Relaxed structures: Fm-3m BaF2(111) on Pnma La2TiO5(001)

5 cells of BaF2(111) on 2 of La2TiO5(001), with [1-21] along [010]; the film is strained by +4.0% and +1.1% in the plane and −2.0% along its normal. The learned potential PET-MAD placed the film on the substrate, for up to three pairs of terminations. DFT then relaxed up to 6 Å on each side of the interface, with the rest of the substrate held and the rest of the film rigid, and the same atoms of each slab alone.

The interface (30 Ba, 60 F, 32 La, 80 O and 16 Ti atoms), relaxed in r2SCAN+rVV10:
218
Lattice="-7.8388 0 0 -3.9194 -10.9959 0 0 0 56" pbc="T T F"
O -8.817 -8.485 6.872
O -4.897 -8.485 6.872
La -6.863 -7.162 7.097
La -2.943 -7.162 7.097
O -4.892 -2.211 7.44
O -0.972 -2.211 7.44
O -8.813 -5.761 7.736
O -4.894 -5.761 7.736
Ti -6.865 -2.037 7.867
Ti -2.946 -2.037 7.867
O -6.86 -0.444 8.575
O -2.941 -0.444 8.575
La -8.819 -9.866 8.777
La -4.9 -9.866 8.777
O -10.78 -8.493 9.003
O -6.861 -8.493 9.003
O -6.856 -3.083 9.302
O -2.937 -3.083 9.302
La -8.814 -4.583 9.604
La -4.895 -4.583 9.604
O -6.854 -5.822 10.39
O -2.935 -5.822 10.39
O -8.821 -8.056 10.69
O -4.902 -8.056 10.69
Ti -6.845 -7.574 10.674
Ti -2.925 -7.574 10.674
O -4.899 -0.07 10.941
O -0.98 -0.07 10.941
La -6.859 -1.458 11.364
La -2.939 -1.458 11.364
O -8.818 -2.99 11.679
O -4.898 -2.99 11.679
O -6.859 -7.993 12.462
O -2.939 -7.993 12.462
La -8.819 -9.502 12.768
La -4.899 -9.502 12.768
O -10.778 -10.904 13.235
O -6.859 -10.904 13.235
Ti -8.819 -3.371 13.527
Ti -4.899 -3.371 13.527
O -6.859 -2.884 13.488
O -2.939 -2.884 13.488
O -8.819 -5.09 14.006
O -4.899 -5.09 14.006
La -6.859 -6.551 14.513
La -2.939 -6.551 14.513
O -8.819 -7.906 14.676
O -4.899 -7.906 14.676
O -4.899 -2.409 15.157
O -0.98 -2.409 15.157
La -6.859 -1.053 15.319
La -2.939 -1.053 15.319
O -8.819 -10.588 15.827
O -4.899 -10.588 15.827
Ti -8.819 -8.868 16.306
Ti -4.899 -8.868 16.306
O -10.778 -8.382 16.344
O -6.859 -8.382 16.344
O -6.859 -5.406 16.597
O -2.939 -5.406 16.597
La -8.819 -4.004 17.065
La -4.899 -4.004 17.065
O -6.859 -2.495 17.37
O -2.939 -2.495 17.37
O -8.819 -8.501 18.151
O -4.899 -8.501 18.151
La -6.859 -6.992 18.457
La -2.939 -6.992 18.457
O -8.819 -5.59 18.924
O -4.899 -5.59 18.924
O -4.899 -2.614 19.177
O -0.98 -2.614 19.177
Ti -6.859 -2.127 19.216
Ti -2.939 -2.127 19.216
O -6.859 -0.408 19.695
O -2.939 -0.408 19.695
La -8.819 -9.943 20.202
La -4.899 -9.943 20.202
O -10.778 -8.587 20.365
O -6.859 -8.587 20.365
O -6.859 -3.089 20.846
O -2.939 -3.089 20.846
La -8.819 -4.445 21.008
La -4.899 -4.445 21.008
O -6.859 -5.906 21.516
O -2.939 -5.906 21.516
O -8.819 -8.112 22.033
O -4.899 -8.112 22.033
Ti -6.859 -7.625 21.995
Ti -2.939 -7.625 21.995
O -4.899 -0.092 22.286
O -0.98 -0.092 22.286
La -6.859 -1.494 22.754
La -2.939 -1.494 22.754
O -8.819 -3.003 23.059
O -4.899 -3.003 23.059
O -2.945 -7.975 23.839
O -6.855 -8.007 23.872
La -8.817 -9.496 24.134
La -4.896 -9.531 24.212
O -10.74 -10.877 24.518
O -6.907 -10.982 24.65
O -2.946 -3.907 24.694
Ti -8.944 -3.557 24.834
Ti -5.005 -3.508 24.849
O -6.839 -2.965 24.838
O -8.578 -5.163 25.614
La -2.963 -6.286 25.718
O -5.166 -5.116 25.731
O -1.212 -2.363 26.225
O -4.676 -2.33 26.197
O -8.987 -8.027 26.301
O -4.775 -7.962 26.278
La -6.877 -6.763 26.27
La -6.849 -1.181 26.548
O -4.786 -10.624 26.859
La -2.994 -0.831 26.99
O -9.015 -10.625 27.51
Ti -4.897 -9.096 27.731
O -2.9 -5.365 27.763
Ti -9.097 -8.889 27.886
O -6.752 -8.919 27.914
La -4.897 -4.073 28.099
La -8.859 -3.961 28.09
O -6.928 -5.497 28.207
O -10.87 -8.653 28.278
O -6.813 -2.545 28.394
O -2.971 -2.566 28.578
F -8.656 -8.062 29.646
F -4.843 -9.852 29.684
F -4.583 -5.314 30.246
F -8.579 -3.515 30.479
F -4.592 -1.083 30.731
Ba -3.299 -7.655 30.807
Ba -7.127 -1.221 30.79
Ba -7.193 -9.964 30.926
Ba -7.122 -5.646 30.946
Ba -3.227 -3.179 31.181
F -9.884 -9.794 31.687
F -5.844 -7.797 31.722
F -9.707 -5.713 31.756
F -5.915 -3.41 31.794
F -1.808 -0.998 31.795
F -7.188 -9.912 33.537
F -3.288 -7.731 33.527
F -7.151 -1.138 33.529
F -7.157 -5.581 33.595
F -3.221 -3.328 33.745
Ba -9.787 -9.94 34.357
Ba -5.836 -7.738 34.422
Ba -9.764 -5.571 34.419
Ba -5.877 -3.331 34.422
Ba -1.898 -1.111 34.437
F -4.529 -9.936 35.255
F -8.449 -7.737 35.255
F -4.529 -5.538 35.255
F -8.449 -3.338 35.255
F -4.529 -1.139 35.255
F -9.775 -9.934 37.056
F -5.856 -7.735 37.056
F -9.775 -5.536 37.056
F -5.856 -3.337 37.056
F -1.936 -1.137 37.056
Ba -4.539 -9.935 37.898
Ba -8.458 -7.736 37.898
Ba -4.539 -5.537 37.898
Ba -8.458 -3.337 37.898
Ba -4.539 -1.138 37.898
F -7.142 -9.936 38.739
F -3.223 -7.737 38.739
F -7.142 -5.538 38.739
F -3.223 -3.338 38.739
F -7.142 -1.139 38.739
F -4.549 -9.934 40.539
F -8.469 -7.735 40.539
F -4.549 -5.536 40.539
F -8.469 -3.337 40.539
F -4.549 -1.137 40.539
Ba -7.152 -9.935 41.381
Ba -3.233 -7.736 41.381
Ba -7.152 -5.537 41.381
Ba -3.233 -3.337 41.381
Ba -7.152 -1.138 41.381
F -9.755 -9.936 42.222
F -5.836 -7.737 42.222
F -9.755 -5.538 42.222
F -5.836 -3.338 42.222
F -1.917 -1.139 42.222
F -7.162 -9.934 44.023
F -3.243 -7.735 44.023
F -7.162 -5.536 44.023
F -3.243 -3.337 44.023
F -7.162 -1.137 44.023
Ba -9.769 -9.935 44.877
Ba -5.85 -7.736 44.877
Ba -9.769 -5.537 44.877
Ba -5.85 -3.337 44.877
Ba -1.931 -1.138 44.877
F -4.526 -9.933 45.736
F -8.445 -7.734 45.736
F -4.526 -5.535 45.736
F -8.445 -3.335 45.736
F -4.526 -1.136 45.736
F -9.771 -9.935 47.497
F -5.851 -7.736 47.497
F -9.771 -5.537 47.497
F -5.851 -3.338 47.497
F -1.932 -1.139 47.497
Ba -4.538 -9.937 48.349
Ba -8.457 -7.738 48.349
Ba -4.538 -5.539 48.349
Ba -8.457 -3.34 48.349
Ba -4.538 -1.141 48.349
F -7.144 -9.933 49.097
F -3.225 -7.734 49.097
F -7.144 -5.535 49.097
F -3.225 -3.336 49.097
F -7.144 -1.136 49.097

The strained slab of Fm-3m BaF2(111) alone (30 Ba and 60 F atoms), relaxed in r2SCAN+rVV10:
90
Lattice="-7.8388 0 0 -3.9194 -10.9959 0 0 0 32" pbc="T T F"
F -4.538 -9.937 6.543
F -8.455 -7.741 6.549
F -4.541 -5.541 6.542
F -8.458 -3.342 6.546
F -4.539 -1.141 6.545
Ba -7.156 -9.941 7.293
Ba -3.238 -7.742 7.295
Ba -7.157 -5.54 7.292
Ba -3.239 -3.345 7.293
Ba -7.156 -1.142 7.293
F -9.754 -9.938 8.144
F -5.83 -7.741 8.143
F -9.755 -5.539 8.143
F -5.833 -3.34 8.143
F -1.914 -1.143 8.143
F -7.16 -9.933 9.9
F -3.239 -7.735 9.903
F -7.161 -5.536 9.901
F -3.239 -3.338 9.902
F -7.161 -1.135 9.902
Ba -9.763 -9.933 10.762
Ba -5.842 -7.735 10.762
Ba -9.763 -5.535 10.763
Ba -5.843 -3.336 10.763
Ba -1.923 -1.137 10.761
F -4.522 -9.933 11.616
F -8.441 -7.734 11.616
F -4.522 -5.535 11.616
F -8.441 -3.335 11.616
F -4.522 -1.136 11.616
F -9.767 -9.931 13.417
F -5.848 -7.732 13.417
F -9.768 -5.533 13.417
F -5.848 -3.334 13.417
F -1.929 -1.135 13.417
Ba -4.531 -9.932 14.258
Ba -8.451 -7.733 14.258
Ba -4.531 -5.534 14.258
Ba -8.451 -3.334 14.258
Ba -4.531 -1.135 14.258
F -7.135 -9.933 15.1
F -3.215 -7.734 15.1
F -7.135 -5.535 15.1
F -3.215 -3.335 15.1
F -7.135 -1.136 15.1
F -4.542 -9.931 16.9
F -8.461 -7.732 16.9
F -4.542 -5.533 16.9
F -8.461 -3.334 16.9
F -4.542 -1.135 16.9
Ba -7.144 -9.932 17.742
Ba -3.225 -7.733 17.742
Ba -7.144 -5.534 17.742
Ba -3.225 -3.334 17.742
Ba -7.144 -1.135 17.742
F -9.748 -9.933 18.583
F -5.828 -7.734 18.583
F -9.748 -5.535 18.583
F -5.828 -3.335 18.583
F -1.909 -1.136 18.583
F -7.155 -9.931 20.384
F -3.235 -7.732 20.384
F -7.155 -5.533 20.384
F -3.235 -3.334 20.384
F -7.155 -1.135 20.384
Ba -9.762 -9.932 21.238
Ba -5.842 -7.733 21.238
Ba -9.762 -5.534 21.238
Ba -5.842 -3.334 21.238
Ba -1.923 -1.135 21.238
F -4.518 -9.93 22.097
F -8.437 -7.731 22.097
F -4.518 -5.532 22.097
F -8.437 -3.332 22.097
F -4.518 -1.133 22.097
F -9.763 -9.932 23.858
F -5.844 -7.733 23.858
F -9.763 -5.534 23.858
F -5.844 -3.335 23.858
F -1.924 -1.136 23.858
Ba -4.53 -9.934 24.71
Ba -8.45 -7.735 24.71
Ba -4.53 -5.536 24.71
Ba -8.45 -3.337 24.71
Ba -4.53 -1.138 24.71
F -7.136 -9.93 25.458
F -3.217 -7.731 25.458
F -7.136 -5.532 25.458
F -3.217 -3.333 25.458
F -7.136 -1.133 25.458

The interface (30 Ba, 60 F, 32 La, 80 O and 16 Ti atoms), relaxed in r2SCAN+rVV10:
218
Lattice="-7.8388 0 0 -3.9194 -10.9959 0 0 0 57.6" pbc="T T F"
La -8.814 -4.02 6.717
La -4.894 -4.02 6.717
O -6.856 -2.908 6.804
O -2.936 -2.908 6.804
O -8.859 -5.365 8.289
O -4.94 -5.365 8.289
O -4.892 -2.478 8.497
O -0.973 -2.478 8.497
Ti -6.861 -2.112 8.623
Ti -2.941 -2.112 8.623
O -6.857 -0.404 9.057
O -2.938 -0.404 9.057
La -8.82 -9.835 9.646
La -4.9 -9.835 9.646
O -10.78 -8.616 9.824
O -6.86 -8.616 9.824
O -6.856 -3.064 10.196
O -2.937 -3.064 10.196
La -8.818 -4.574 10.413
La -4.899 -4.574 10.413
O -6.859 -5.812 11.194
O -2.94 -5.812 11.194
O -8.819 -8.051 11.437
O -4.9 -8.051 11.437
Ti -6.855 -7.578 11.388
Ti -2.935 -7.578 11.388
O -4.9 -0.043 11.616
O -0.981 -0.043 11.616
La -6.859 -1.501 12.124
La -2.94 -1.501 12.124
O -8.818 -2.96 12.447
O -4.899 -2.96 12.447
O -6.859 -7.993 13.212
O -2.939 -7.993 13.212
La -8.819 -9.502 13.518
La -4.899 -9.502 13.518
O -10.778 -10.904 13.985
O -6.859 -10.904 13.985
O -6.859 -2.884 14.239
O -2.939 -2.884 14.239
Ti -8.819 -3.371 14.277
Ti -4.899 -3.371 14.277
O -8.819 -5.09 14.756
O -4.899 -5.09 14.756
La -6.859 -6.551 15.264
La -2.939 -6.551 15.264
O -8.819 -7.906 15.426
O -4.899 -7.906 15.426
O -4.899 -2.409 15.907
O -0.98 -2.409 15.907
La -6.859 -1.053 16.069
La -2.939 -1.053 16.069
O -8.819 -10.588 16.577
O -4.899 -10.588 16.577
Ti -8.819 -8.868 17.056
Ti -4.899 -8.868 17.056
O -10.778 -8.382 17.094
O -6.859 -8.382 17.094
O -6.859 -5.406 17.347
O -2.939 -5.406 17.347
La -8.819 -4.004 17.815
La -4.899 -4.004 17.815
O -6.859 -2.495 18.12
O -2.939 -2.495 18.12
O -8.819 -8.501 18.901
O -4.899 -8.501 18.901
La -6.859 -6.992 19.207
La -2.939 -6.992 19.207
O -8.819 -5.59 19.674
O -4.899 -5.59 19.674
O -4.899 -2.614 19.928
O -0.98 -2.614 19.928
Ti -6.859 -2.127 19.966
Ti -2.939 -2.127 19.966
O -6.859 -0.408 20.445
O -2.939 -0.408 20.445
La -8.819 -9.943 20.953
La -4.899 -9.943 20.953
O -10.778 -8.587 21.115
O -6.859 -8.587 21.115
O -6.859 -3.089 21.596
O -2.939 -3.089 21.596
La -8.819 -4.445 21.758
La -4.899 -4.445 21.758
O -6.859 -5.906 22.266
O -2.939 -5.906 22.266
Ti -6.859 -7.625 22.745
Ti -2.939 -7.625 22.745
O -8.819 -8.112 22.783
O -4.899 -8.112 22.783
O -4.899 -0.092 23.036
O -0.98 -0.092 23.036
La -6.859 -1.494 23.504
La -2.939 -1.494 23.504
O -8.819 -3.003 23.809
O -4.899 -3.003 23.809
O -6.859 -8.026 24.571
O -2.937 -7.979 24.619
La -8.808 -9.49 24.878
La -4.913 -9.509 24.958
O -10.723 -10.949 25.37
O -6.912 -10.913 25.36
Ti -8.837 -3.405 25.649
O -6.861 -2.971 25.618
O -2.939 -2.85 25.593
Ti -4.876 -3.379 25.661
O -8.93 -5.172 25.828
O -4.791 -5.126 25.985
La -6.857 -6.4 26.514
La -2.937 -6.621 26.575
O -8.783 -7.94 26.823
O -4.9 -7.848 26.771
O -0.993 -2.359 27.245
O -4.894 -2.325 27.228
La -6.867 -1.119 27.334
La -2.938 -1.072 27.33
O -4.903 -10.503 27.468
O -8.795 -10.527 28.148
Ti -4.931 -8.972 28.372
Ti -8.701 -8.783 28.485
O -6.764 -8.369 28.532
O -2.966 -8.282 28.514
O -7.328 -5.467 28.49
O -4.766 -9.486 30.161
La -6.888 -6.487 30.247
O -8.72 -8.137 30.289
O -4.669 -6.353 30.597
La -3.17 -7.966 30.82
F -6.394 -3.902 32.05
F -2.405 -1.635 32.103
F -10.177 -10.243 32.221
F -9.897 -6.037 32.234
F -6.161 -8.065 32.534
Ba -5.013 -10.453 32.724
Ba -8.87 -3.73 32.942
Ba -4.969 -1.547 32.851
Ba -4.861 -5.775 33.122
Ba -8.603 -8.245 33.155
F -3.49 -8.082 33.642
F -7.509 -1.585 33.721
F -7.511 -10.504 33.808
F -3.591 -3.645 33.835
F -7.469 -5.899 33.863
F -4.908 -10.363 35.498
F -4.949 -1.568 35.512
F -8.84 -3.739 35.564
F -8.805 -8.192 35.714
F -4.88 -5.958 35.75
Ba -7.482 -10.399 36.446
Ba -3.602 -8.189 36.394
Ba -7.506 -1.545 36.391
Ba -7.511 -5.946 36.473
Ba -3.585 -3.746 36.467
F -10.105 -10.366 37.276
F -6.186 -8.167 37.276
F -2.266 -5.968 37.276
F -6.186 -3.769 37.276
F -2.266 -1.569 37.276
F -7.512 -10.364 39.077
F -3.593 -8.165 39.077
F -7.512 -5.966 39.077
F -3.593 -3.767 39.077
F -7.512 -1.568 39.077
Ba -10.115 -10.365 39.918
Ba -6.195 -8.166 39.918
Ba -2.276 -5.967 39.918
Ba -6.195 -3.768 39.918
Ba -2.276 -1.568 39.918
F -4.879 -10.366 40.759
F -8.799 -8.167 40.759
F -4.879 -5.968 40.759
F -8.799 -3.769 40.759
F -4.879 -1.569 40.759
F -10.125 -10.364 42.56
F -6.206 -8.165 42.56
F -2.286 -5.966 42.56
F -6.206 -3.767 42.56
F -2.286 -1.568 42.56
Ba -4.889 -10.365 43.402
Ba -8.808 -8.166 43.402
Ba -4.889 -5.967 43.402
Ba -8.808 -3.768 43.402
Ba -4.889 -1.568 43.402
F -7.492 -10.366 44.243
F -3.573 -8.167 44.243
F -7.492 -5.968 44.243
F -3.573 -3.769 44.243
F -7.492 -1.569 44.243
F -4.899 -10.364 46.044
F -8.819 -8.165 46.044
F -4.899 -5.966 46.044
F -8.819 -3.767 46.044
F -4.899 -1.568 46.044
Ba -7.506 -10.365 46.898
Ba -3.587 -8.166 46.898
Ba -7.506 -5.967 46.898
Ba -3.587 -3.768 46.898
Ba -7.506 -1.568 46.898
F -10.101 -10.363 47.757
F -6.182 -8.164 47.757
F -2.263 -5.965 47.757
F -6.182 -3.766 47.757
F -2.263 -1.566 47.757
F -7.508 -10.366 49.518
F -3.588 -8.166 49.518
F -7.508 -5.967 49.518
F -3.588 -3.768 49.518
F -7.508 -1.569 49.518
Ba -10.114 -10.367 50.37
Ba -6.194 -8.168 50.37
Ba -2.275 -5.969 50.37
Ba -6.194 -3.77 50.37
Ba -2.275 -1.571 50.37
F -4.881 -10.363 51.118
F -8.8 -8.164 51.118
F -4.881 -5.965 51.118
F -8.8 -3.766 51.118
F -4.881 -1.567 51.118

The interface (30 Ba, 60 F, 32 La, 80 O and 16 Ti atoms), relaxed in r2SCAN+rVV10:
218
Lattice="-7.8388 0 0 -3.9194 -10.9959 0 0 0 60.48" pbc="T T F"
La -8.819 -3.531 7.627
La -4.9 -3.531 7.627
O -6.863 -4.574 7.967
O -2.944 -4.574 7.967
O -6.858 -1.864 8.129
O -2.939 -1.864 8.129
O -8.818 -2.771 9.857
O -4.899 -2.771 9.857
Ti -6.862 -2.123 9.894
Ti -2.942 -2.123 9.894
O -6.86 -0.538 10.721
O -2.94 -0.538 10.721
La -8.819 -9.947 10.934
La -4.9 -9.947 10.934
O -10.779 -8.681 11.043
O -6.86 -8.681 11.043
O -6.858 -3.192 11.574
O -2.938 -3.192 11.574
La -8.817 -4.45 11.75
La -4.898 -4.45 11.75
O -6.856 -5.902 12.306
O -2.937 -5.902 12.306
Ti -6.854 -7.644 12.608
Ti -2.934 -7.644 12.608
O -8.82 -8.145 12.677
O -4.9 -8.145 12.677
O -4.9 -0.073 12.935
O -0.981 -0.073 12.935
La -6.859 -1.484 13.331
La -2.94 -1.484 13.331
O -8.819 -3.038 13.672
O -4.899 -3.038 13.672
O -6.859 -7.993 14.468
O -2.939 -7.993 14.468
La -8.819 -9.502 14.773
La -4.899 -9.502 14.773
O -10.778 -10.904 15.241
O -6.859 -10.904 15.241
Ti -8.819 -3.371 15.533
Ti -4.899 -3.371 15.533
O -6.859 -2.884 15.494
O -2.939 -2.884 15.494
O -8.819 -5.09 16.011
O -4.899 -5.09 16.011
La -6.859 -6.551 16.519
La -2.939 -6.551 16.519
O -8.819 -7.906 16.681
O -4.899 -7.906 16.681
O -4.899 -2.409 17.163
O -0.98 -2.409 17.163
La -6.859 -1.053 17.325
La -2.939 -1.053 17.325
O -8.819 -10.588 17.833
O -4.899 -10.588 17.833
Ti -8.819 -8.868 18.311
Ti -4.899 -8.868 18.311
O -10.778 -8.382 18.35
O -6.859 -8.382 18.35
O -6.859 -5.406 18.603
O -2.939 -5.406 18.603
La -8.819 -4.004 19.07
La -4.899 -4.004 19.07
O -6.859 -2.495 19.376
O -2.939 -2.495 19.376
O -8.819 -8.501 20.157
O -4.899 -8.501 20.157
La -6.859 -6.992 20.462
La -2.939 -6.992 20.462
O -8.819 -5.59 20.93
O -4.899 -5.59 20.93
O -4.899 -2.614 21.183
O -0.98 -2.614 21.183
Ti -6.859 -2.127 21.222
Ti -2.939 -2.127 21.222
O -6.859 -0.408 21.7
O -2.939 -0.408 21.7
La -8.819 -9.943 22.208
La -4.899 -9.943 22.208
O -10.778 -8.587 22.37
O -6.859 -8.587 22.37
O -6.859 -3.089 22.851
O -2.939 -3.089 22.851
La -8.819 -4.445 23.014
La -4.899 -4.445 23.014
O -6.859 -5.906 23.521
O -2.939 -5.906 23.521
O -8.819 -8.112 24.039
O -4.899 -8.112 24.039
Ti -6.859 -7.625 24
Ti -2.939 -7.625 24
O -4.899 -0.092 24.292
O -0.98 -0.092 24.292
La -6.859 -1.494 24.759
La -2.939 -1.494 24.759
O -8.819 -3.003 25.065
O -4.899 -3.003 25.065
O -6.866 -7.964 25.852
O -2.929 -7.975 25.851
La -8.807 -9.483 26.165
La -4.909 -9.514 26.172
O -10.771 -10.902 26.62
O -6.871 -10.906 26.625
Ti -8.818 -3.369 26.936
Ti -4.899 -3.361 26.915
O -6.86 -2.88 26.87
O -2.942 -2.881 26.864
O -4.892 -5.134 27.13
O -8.815 -5.108 27.315
La -2.991 -6.549 27.693
O -4.912 -7.941 27.903
La -6.762 -6.535 27.877
O -8.807 -7.835 28.01
O -4.897 -2.331 28.506
O -0.993 -2.305 28.497
La -6.876 -1.045 28.608
La -2.94 -1.033 28.609
O -8.865 -10.539 29.105
O -4.894 -10.441 29.193
Ti -8.852 -8.838 29.633
O -2.943 -8.191 29.577
Ti -4.93 -8.697 29.733
O -6.931 -8.395 29.673
O -5.202 -6.342 30.109
La -3.009 -6.804 31.416
O -8.925 -8.487 31.461
O -4.8 -8.488 31.588
La -6.95 -6.958 31.594
O -8.869 -5.691 31.556
F -6.163 -5.306 33.274
F -6.474 -0.784 33.332
F -2.56 -2.809 33.408
F -6.55 -9.415 33.68
F -2.644 -7.239 33.745
Ba -9.107 -9.565 34.013
Ba -9.043 -4.933 34.145
Ba -5.103 -2.884 34.149
Ba -1.216 -0.64 34.08
Ba -5.111 -7.455 34.526
F -7.731 -7.156 34.93
F -3.827 -5.067 35.048
F -7.672 -2.886 34.989
F -3.839 -0.726 34.987
F -3.786 -9.602 35.093
F -1.223 -0.719 36.73
F -9.047 -9.487 36.766
F -9.055 -5.068 36.83
F -5.137 -2.886 36.775
F -5.14 -7.322 37.021
Ba -7.795 -7.294 37.639
Ba -7.731 -2.898 37.641
Ba -3.808 -0.678 37.612
Ba -3.787 -9.548 37.696
Ba -3.808 -5.065 37.674
F -6.42 -9.497 38.494
F -10.339 -7.297 38.494
F -6.42 -5.098 38.494
F -2.501 -2.899 38.494
F -6.42 -0.7 38.494
F -3.827 -9.495 40.294
F -7.746 -7.296 40.294
F -3.827 -5.097 40.294
F -7.747 -2.897 40.294
F -3.827 -0.698 40.294
Ba -6.43 -9.496 41.136
Ba -10.349 -7.296 41.136
Ba -6.43 -5.097 41.136
Ba -2.51 -2.898 41.136
Ba -6.43 -0.699 41.136
F -9.033 -9.497 41.977
F -5.114 -7.297 41.977
F -9.033 -5.098 41.977
F -5.114 -2.899 41.977
F -1.194 -0.7 41.977
F -6.44 -9.495 43.778
F -10.359 -7.296 43.778
F -6.44 -5.097 43.778
F -2.521 -2.897 43.778
F -6.44 -0.698 43.778
Ba -9.043 -9.496 44.62
Ba -5.123 -7.296 44.62
Ba -9.043 -5.097 44.62
Ba -5.123 -2.898 44.62
Ba -1.204 -0.699 44.62
F -3.807 -9.497 45.461
F -7.727 -7.297 45.461
F -3.807 -5.098 45.461
F -7.727 -2.899 45.461
F -3.807 -0.7 45.461
F -9.053 -9.495 47.261
F -5.134 -7.296 47.261
F -9.053 -5.097 47.261
F -5.134 -2.897 47.261
F -1.214 -0.698 47.261
Ba -3.821 -9.496 48.115
Ba -7.741 -7.296 48.115
Ba -3.821 -5.097 48.115
Ba -7.741 -2.898 48.115
Ba -3.821 -0.699 48.115
F -6.416 -9.494 48.975
F -10.336 -7.294 48.975
F -6.416 -5.095 48.975
F -2.497 -2.896 48.975
F -6.416 -0.697 48.975
F -3.823 -9.496 50.736
F -7.742 -7.297 50.736
F -3.823 -5.098 50.736
F -7.742 -2.898 50.736
F -3.823 -0.699 50.736
Ba -6.429 -9.498 51.588
Ba -10.348 -7.299 51.588
Ba -6.429 -5.1 51.588
Ba -2.509 -2.9 51.588
Ba -6.429 -0.701 51.588
F -9.035 -9.494 52.335
F -5.116 -7.295 52.335
F -9.035 -5.095 52.335
F -5.116 -2.896 52.335
F -1.196 -0.697 52.335
